Relaxed point defects in MnPS3 (C2/m)

Each is one defect in a periodic cell, named by the atoms that it adds and removes. Nearby atoms may have rearranged, and its site needn't be the most stable one. Unless it was free, the lattice is the bulk crystal's, which may come from another functional.

One Mn vacancy (Mn11P12S36, net moment 3 μB), relaxed in r2SCAN+rVV10:
59
Lattice="0 10.4498 0 -7.0592 -15.6747 -6.4847 -3.971 0 12.9686" pbc="T T T"
P -7.041 -10.44 -5.379
S -6.133 -8.609 -4.967
S -6.064 -5.32 -4.966
S -6.015 -12.016 -4.768
S -7.073 -10.439 -1.619
S -7.003 -6.88 -1.63
S -4.032 -5.242 -1.577
S -6.962 -3.469 -1.552
S -3.912 1.671 -1.617
S -4.053 -1.722 -1.518
P -5.989 -5.214 -1.071
P -2.971 -0.035 -1.034
Mn -6.006 -8.683 -0.035
Mn -6 -1.746 0.02
Mn -2.895 3.415 0.027
Mn -3.019 -3.484 0.085
P -9.025 -10.437 1.085
P -6.026 -5.246 1.123
P -3.008 0.011 1.156
S -5.044 -0.066 1.546
S -8.014 -12.149 1.578
S -8.048 -8.741 1.608
S -5.028 -6.94 1.616
S -8.002 -5.244 1.606
S -1.953 5.226 1.627
S -5.071 -3.541 1.67
S -2.055 -1.7 1.684
S -2.134 1.693 1.738
S -8.98 -6.909 4.811
S -8.949 -3.513 4.798
S -5.953 1.688 4.835
S -9.065 -10.442 4.879
S -6.011 -5.256 4.9
S -6.001 -1.713 4.866
S -3.03 -0.024 4.888
S -2.957 3.523 4.872
S -2.966 6.931 4.871
P -8.019 -5.19 5.334
P -5.006 -0.023 5.38
P -1.98 5.233 5.375
Mn -7.999 -8.683 6.432
Mn -11.013 -6.953 6.483
Mn -5.035 -3.491 6.491
Mn -8.116 -1.817 6.466
Mn -2 1.735 6.492
Mn -5.009 3.469 6.47
Mn -1.99 8.7 6.489
P -8.068 -5.272 7.527
P -5.024 -0.016 7.575
S -7.01 -6.941 8.05
S -7.122 -3.558 8.103
S -4.036 -1.712 8.101
S -6.992 -0.039 8.065
S -4.047 1.698 8.092
S -3.923 5.203 8.101
S -5.01 3.669 11.262
S -4.995 -0.116 11.424
S -4.888 7.068 11.474
P -3.976 5.236 11.884
